Relaxed structures from a DFT study of cyclo[C(CH2CH3)CH2CH2CH2CH2] adsorbed on Ni-terminated δ-Ni2Si(100) (axes b < a < c)

They can include metastable forms and reference structures, such as a clean host or a free molecule. Learned potentials proposed many of the starting structures, and made any amorphous part.

A slab (C7H13Ni48Si24), relaxed in rev-vdW-DF2 with the first 32 atoms held:
92
Lattice="10.2355 0 0 -0.551 10.2207 0 0 0 25" pbc="T T F"
Ni 0.311 1.679 6
Ni 7.85 4.234 6
Ni 5.154 6.789 6
Ni 2.457 9.344 6
Ni 4.737 0.949 6.646
Ni 2.041 3.504 6.646
Ni 9.58 6.059 6.646
Ni 6.883 8.614 6.646
Si 9.008 0.055 6.872
Si 6.311 2.61 6.872
Si 3.615 5.165 6.872
Si 0.918 7.72 6.872
Si 2.542 1.332 7.232
Si -0.155 3.887 7.232
Si 7.384 6.443 7.232
Si 4.687 8.998 7.232
Ni 8.507 2.226 7.459
Ni 5.81 4.782 7.459
Ni 3.114 7.337 7.459
Ni 0.417 9.892 7.459
Ni 6.777 0.401 8.104
Ni 4.081 2.956 8.104
Ni 1.384 5.511 8.104
Ni 8.923 8.067 8.104
Ni 0.762 2.154 8.508
Ni 8.3 4.709 8.508
Ni 5.604 7.264 8.508
Ni 2.907 9.819 8.508
Ni 9.268 0.329 9.154
Ni 6.571 2.884 9.154
Ni 3.874 5.439 9.154
Ni 1.178 7.994 9.154
Si 5.005 1.215 9.347
Si 2.303 3.77 9.309
Si 9.833 6.336 9.306
Si 7.135 8.897 9.346
Si 8.73 2.462 9.79
Si 6.048 5.019 9.785
Si 3.339 7.577 9.779
Si 0.64 10.14 9.787
Ni 2.784 1.575 9.914
Ni 0.082 4.137 9.883
Ni 7.616 6.698 9.908
Ni 4.919 9.243 9.942
Ni 7.202 0.849 10.547
Ni 4.526 3.375 10.537
Ni 9.32 8.531 10.547
Ni 1.795 5.944 10.596
Ni 0.349 1.734 11.052
Ni 7.903 4.272 11.055
Ni 5.178 6.817 11.051
Ni 2.481 9.37 11.055
Ni 2.012 3.499 11.531
Ni 9.58 6.034 11.527
Ni 4.717 0.925 11.582
Ni 6.86 8.591 11.58
Si 3.583 5.093 12.043
Si 0.849 7.686 12.074
Si 2.524 1.323 12.231
Ni 8.487 2.202 12.244
Si -0.158 3.885 12.198
Ni 5.807 4.741 12.231
Si 7.374 6.421 12.214
Ni 3.077 7.294 12.247
Ni 0.375 9.89 12.233
Si 6.244 2.522 12.317
Si 4.66 8.969 12.27
Si 8.371 10.198 12.315
Ni 6.729 0.35 12.914
Ni 4.026 2.94 12.882
Ni 8.906 8.008 12.896
Ni 1.303 5.458 13.09
H 2.3 6.317 14.148
H 3.152 3.383 14.564
H 8.745 4.786 14.636
H 9.491 7.332 14.597
H 0.822 2.678 14.744
C 0.659 4.894 14.912
C 1.779 5.854 15.161
C 9.468 5.256 15.325
C 1.138 3.514 15.389
C 2.657 3.623 15.542
C 9.144 6.738 15.486
H 3.912 5.443 15.602
H 1.484 6.808 15.617
H 8.065 6.898 15.611
C 2.906 5.096 15.883
H 3.076 2.924 16.279
H 9.282 4.772 16.304
H 9.659 7.19 16.347
H 0.689 3.327 16.385
H 2.783 5.259 16.968

A slab (C7H13Ni48Si24), relaxed in rev-vdW-DF2 with the first 32 atoms held:
92
Lattice="10.2355 0 0 -0.551 10.2207 0 0 0 25" pbc="T T F"
Ni 0.311 1.679 6
Ni 7.85 4.234 6
Ni 5.154 6.789 6
Ni 2.457 9.344 6
Ni 4.737 0.949 6.646
Ni 2.041 3.504 6.646
Ni 9.58 6.059 6.646
Ni 6.883 8.614 6.646
Si 9.008 0.055 6.872
Si 6.311 2.61 6.872
Si 3.615 5.165 6.872
Si 0.918 7.72 6.872
Si 2.542 1.332 7.232
Si -0.155 3.887 7.232
Si 7.384 6.443 7.232
Si 4.687 8.998 7.232
Ni 8.507 2.226 7.459
Ni 5.81 4.782 7.459
Ni 3.114 7.337 7.459
Ni 0.417 9.892 7.459
Ni 6.777 0.401 8.104
Ni 4.081 2.956 8.104
Ni 1.384 5.511 8.104
Ni 8.923 8.067 8.104
Ni 0.762 2.154 8.508
Ni 8.3 4.709 8.508
Ni 5.604 7.264 8.508
Ni 2.907 9.819 8.508
Ni 9.268 0.329 9.154
Ni 6.571 2.884 9.154
Ni 3.874 5.439 9.154
Ni 1.178 7.994 9.154
Si 5.001 1.223 9.331
Si 2.294 3.779 9.318
Si 9.835 6.331 9.346
Si 7.146 8.886 9.335
Si 8.732 2.465 9.787
Si 6.037 5.013 9.787
Si 3.342 7.582 9.776
Si 0.644 10.13 9.791
Ni 2.78 1.582 9.895
Ni 0.081 4.132 9.937
Ni 7.617 6.687 9.927
Ni 4.925 9.248 9.914
Ni 1.792 5.975 10.523
Ni 9.349 8.506 10.536
Ni 7.193 0.837 10.562
Ni 4.496 3.384 10.595
Ni 7.89 4.277 11.047
Ni 5.187 6.83 11.038
Ni 2.499 9.385 11.039
Ni 0.349 1.72 11.057
Ni 2.058 3.461 11.549
Ni 4.713 0.941 11.566
Ni 9.562 6.036 11.582
Ni 6.868 8.59 11.561
Si 3.567 5.129 12.058
Si 2.527 1.286 12.192
Ni 8.481 2.207 12.222
Si 6.235 2.538 12.226
Ni 5.791 4.761 12.223
Ni 3.081 7.327 12.226
Si 4.68 8.981 12.226
Ni 0.392 9.852 12.229
Si 8.4 10.204 12.249
Si -0.155 3.866 12.262
Si 7.371 6.432 12.256
Si 0.841 7.642 12.307
Ni 6.762 0.355 12.918
Ni 1.375 5.462 12.867
Ni 8.879 8.029 12.905
Ni 4.07 2.889 13.095
H 2.795 3.482 14.083
H 6.787 0.938 14.591
H 5.192 5.356 14.606
H 4.079 0.487 14.808
C 4.657 2.563 15.003
C 3.323 3.237 15.121
H 6.676 3.469 15.136
C 6.156 0.526 15.44
C 4.745 1.107 15.427
H 2.886 5.385 15.426
H 5.611 9.651 15.438
H 2.54 2.595 15.558
C 5.689 3.503 15.622
C 5.04 4.89 15.597
C 3.549 4.593 15.814
H 6.739 0.868 16.309
H 5.455 5.576 16.349
H 4.347 1.046 16.463
H 5.838 3.186 16.676
H 3.334 4.473 16.89

A slab (C7H13Ni48Si24), relaxed in rev-vdW-DF2 with the first 32 atoms held:
92
Lattice="10.2355 0 0 -0.551 10.2207 0 0 0 25" pbc="T T F"
Ni 0.311 1.679 6
Ni 7.85 4.234 6
Ni 5.154 6.789 6
Ni 2.457 9.344 6
Ni 4.737 0.949 6.646
Ni 2.041 3.504 6.646
Ni 9.58 6.059 6.646
Ni 6.883 8.614 6.646
Si 9.008 0.055 6.872
Si 6.311 2.61 6.872
Si 3.615 5.165 6.872
Si 0.918 7.72 6.872
Si 2.542 1.332 7.232
Si -0.155 3.887 7.232
Si 7.384 6.443 7.232
Si 4.687 8.998 7.232
Ni 8.507 2.226 7.459
Ni 5.81 4.782 7.459
Ni 3.114 7.337 7.459
Ni 0.417 9.892 7.459
Ni 6.777 0.401 8.104
Ni 4.081 2.956 8.104
Ni 1.384 5.511 8.104
Ni 8.923 8.067 8.104
Ni 0.762 2.154 8.508
Ni 8.3 4.709 8.508
Ni 5.604 7.264 8.508
Ni 2.907 9.819 8.508
Ni 9.268 0.329 9.154
Ni 6.571 2.884 9.154
Ni 3.874 5.439 9.154
Ni 1.178 7.994 9.154
Si 5.004 1.214 9.345
Si 2.301 3.771 9.308
Si 9.832 6.338 9.33
Si 7.136 8.893 9.349
Si 8.732 2.463 9.788
Si 6.051 5.021 9.78
Si 3.338 7.577 9.779
Si 0.642 10.141 9.787
Ni 2.783 1.575 9.916
Ni 0.082 4.14 9.893
Ni 7.617 6.699 9.927
Ni 4.918 9.242 9.942
Ni 7.2 0.846 10.543
Ni 4.529 3.372 10.533
Ni 9.33 8.531 10.531
Ni 1.783 5.953 10.601
Ni 7.913 4.281 11.042
Ni 5.185 6.823 11.047
Ni 0.352 1.737 11.052
Ni 2.479 9.37 11.055
Ni 2.016 3.502 11.53
Ni 4.712 0.923 11.581
Ni 9.582 6.037 11.562
Ni 6.86 8.596 11.583
Si 3.593 5.097 12.01
Si 0.844 7.684 12.117
Si 2.523 1.327 12.236
Ni 8.487 2.206 12.225
Si -0.148 3.886 12.215
Ni 5.815 4.746 12.213
Ni 3.079 7.297 12.235
Ni 0.375 9.891 12.233
Si 6.242 2.524 12.291
Si 7.381 6.431 12.253
Si 4.662 8.972 12.272
Si 8.374 10.208 12.307
Ni 6.731 0.357 12.91
Ni 4.031 2.947 12.876
Ni 8.901 8.027 12.885
Ni 1.327 5.433 13.107
H 2.398 6.335 14.089
H 8.356 4.1 14.342
H 3.28 3.388 14.575
H 0.968 2.7 14.93
C 0.821 4.918 14.982
H 9.412 6.317 14.995
C 1.945 5.895 15.133
C 8.567 4.362 15.39
C 1.32 3.569 15.507
C 9.7 5.375 15.496
H 4.102 5.499 15.462
C 2.845 3.682 15.569
H 1.643 6.852 15.585
H 7.639 4.771 15.817
C 3.115 5.17 15.82
H 8.802 3.428 15.921
H 3.309 3.018 16.311
H 0.927 3.444 16.537
H 9.845 5.632 16.568
H 3.06 5.384 16.901

A slab (C7H13Ni48Si24), relaxed in rev-vdW-DF2 with the first 32 atoms held:
92
Lattice="10.2355 0 0 -0.551 10.2207 0 0 0 25" pbc="T T F"
Ni 0.311 1.679 6
Ni 7.85 4.234 6
Ni 5.154 6.789 6
Ni 2.457 9.344 6
Ni 4.737 0.949 6.646
Ni 2.041 3.504 6.646
Ni 9.58 6.059 6.646
Ni 6.883 8.614 6.646
Si 9.008 0.055 6.872
Si 6.311 2.61 6.872
Si 3.615 5.165 6.872
Si 0.918 7.72 6.872
Si 2.542 1.332 7.232
Si -0.155 3.887 7.232
Si 7.384 6.443 7.232
Si 4.687 8.998 7.232
Ni 8.507 2.226 7.459
Ni 5.81 4.782 7.459
Ni 3.114 7.337 7.459
Ni 0.417 9.892 7.459
Ni 6.777 0.401 8.104
Ni 4.081 2.956 8.104
Ni 1.384 5.511 8.104
Ni 8.923 8.067 8.104
Ni 0.762 2.154 8.508
Ni 8.3 4.709 8.508
Ni 5.604 7.264 8.508
Ni 2.907 9.819 8.508
Ni 9.268 0.329 9.154
Ni 6.571 2.884 9.154
Ni 3.874 5.439 9.154
Ni 1.178 7.994 9.154
Si 5.004 1.218 9.346
Si 2.297 3.775 9.306
Si 9.835 6.332 9.319
Si 7.139 8.893 9.348
Si 8.732 2.462 9.792
Si 6.037 5.014 9.789
Si 3.341 7.577 9.779
Si 0.638 10.13 9.789
Ni 2.78 1.577 9.899
Ni 0.077 4.133 9.913
Ni 7.614 6.692 9.909
Ni 4.921 9.244 9.938
Ni 7.198 0.844 10.545
Ni 4.497 3.378 10.564
Ni 1.786 5.944 10.551
Ni 9.329 8.507 10.551
Ni 5.197 6.83 11.04
Ni 2.495 9.391 11.037
Ni 0.35 1.715 11.057
Ni 7.89 4.273 11.051
Ni 2.01 3.489 11.521
Ni 9.569 6.023 11.539
Ni 4.718 0.936 11.582
Ni 6.869 8.595 11.583
Si 3.547 5.109 12.124
Si 2.522 1.309 12.204
Ni 8.48 2.197 12.228
Si -0.16 3.875 12.237
Ni 5.783 4.753 12.217
Si 7.367 6.422 12.223
Ni 3.092 7.319 12.197
Si 0.857 7.637 12.162
Ni 0.39 9.854 12.225
Si 6.237 2.538 12.308
Si 4.676 8.988 12.268
Si 8.391 10.197 12.315
Ni 6.742 0.365 12.911
Ni 4.008 2.941 12.929
Ni 8.902 7.998 12.911
Ni 1.358 5.45 13.002
H 2.896 3.123 14.349
H 8.696 4.938 14.583
H 9.221 7.192 14.615
C 1.379 5.327 15.023
H 3.526 5.672 15.009
H 1.357 7.566 15.031
H 0.253 3.407 15.152
C 3.256 3.544 15.337
H 4.345 3.439 15.451
C 2.801 4.993 15.486
C 9.217 5.184 15.522
C 0.918 6.7 15.549
C 9.62 6.678 15.539
C 0.307 4.405 15.617
H 2.776 2.87 16.063
H 8.529 4.929 16.341
H 9.188 7.239 16.379
H 2.843 5.228 16.573
H 1.255 6.77 16.606
H 0.561 4.24 16.688

A slab (C7H13Ni48Si24), relaxed in rev-vdW-DF2 with the first 32 atoms held:
92
Lattice="10.2355 0 0 -0.551 10.2207 0 0 0 25" pbc="T T F"
Ni 0.311 1.679 6
Ni 7.85 4.234 6
Ni 5.154 6.789 6
Ni 2.457 9.344 6
Ni 4.737 0.949 6.646
Ni 2.041 3.504 6.646
Ni 9.58 6.059 6.646
Ni 6.883 8.614 6.646
Si 9.008 0.055 6.872
Si 6.311 2.61 6.872
Si 3.615 5.165 6.872
Si 0.918 7.72 6.872
Si 2.542 1.332 7.232
Si -0.155 3.887 7.232
Si 7.384 6.443 7.232
Si 4.687 8.998 7.232
Ni 8.507 2.226 7.459
Ni 5.81 4.782 7.459
Ni 3.114 7.337 7.459
Ni 0.417 9.892 7.459
Ni 6.777 0.401 8.104
Ni 4.081 2.956 8.104
Ni 1.384 5.511 8.104
Ni 8.923 8.067 8.104
Ni 0.762 2.154 8.508
Ni 8.3 4.709 8.508
Ni 5.604 7.264 8.508
Ni 2.907 9.819 8.508
Ni 9.268 0.329 9.154
Ni 6.571 2.884 9.154
Ni 3.874 5.439 9.154
Ni 1.178 7.994 9.154
Si 4.992 1.223 9.33
Si 2.298 3.781 9.35
Si 9.844 6.331 9.347
Si 7.141 8.884 9.317
Si 8.73 2.465 9.784
Si 6.034 5.02 9.79
Si 3.339 7.574 9.79
Si 0.646 10.128 9.786
Ni 2.772 1.582 9.919
Ni 0.078 4.134 9.933
Ni 7.621 6.684 9.912
Ni 4.922 9.245 9.917
Ni 4.494 3.398 10.54
Ni 1.802 5.952 10.542
Ni 9.341 8.496 10.546
Ni 7.176 0.833 10.56
Ni 0.353 1.724 11.04
Ni 7.889 4.282 11.041
Ni 2.501 9.39 11.045
Ni 5.193 6.823 11.055
Ni 6.855 8.593 11.533
Ni 4.729 0.921 11.554
Ni 2.023 3.485 11.582
Ni 9.559 6.043 11.581
Si 2.53 1.313 12.245
Ni 8.48 2.207 12.196
Si 6.244 2.522 12.225
Ni 5.786 4.743 12.227
Si 7.364 6.425 12.235
Ni 3.087 7.31 12.214
Si 4.683 8.984 12.241
Ni 0.388 9.867 12.203
Si 8.378 10.212 12.156
Si -0.168 3.877 12.264
Si 3.55 5.093 12.301
Si 0.847 7.651 12.3
Ni 4.052 2.907 12.897
Ni 1.35 5.475 12.909
Ni 8.867 8.045 12.904
Ni 6.742 0.324 13.017
H 3.324 9.658 14.378
H 8.389 8.519 14.629
H 9.777 0.462 14.849
H 7.953 2.019 14.926
C 6.652 0.207 15.028
H 5.008 1.635 15.014
H 6.029 8.199 15.079
C 3.564 9.921 15.42
C 5.277 0.683 15.515
C 7.793 1.116 15.538
C 8.026 9.001 15.587
C 6.497 9.055 15.587
C 9.061 0.246 15.658
H 3.205 0.137 15.859
H 3.778 8.984 15.955
H 8.431 8.36 16.383
H 7.495 1.482 16.543
H 9.588 0.446 16.603
H 5.406 0.947 16.587
H 6.154 9.02 16.644
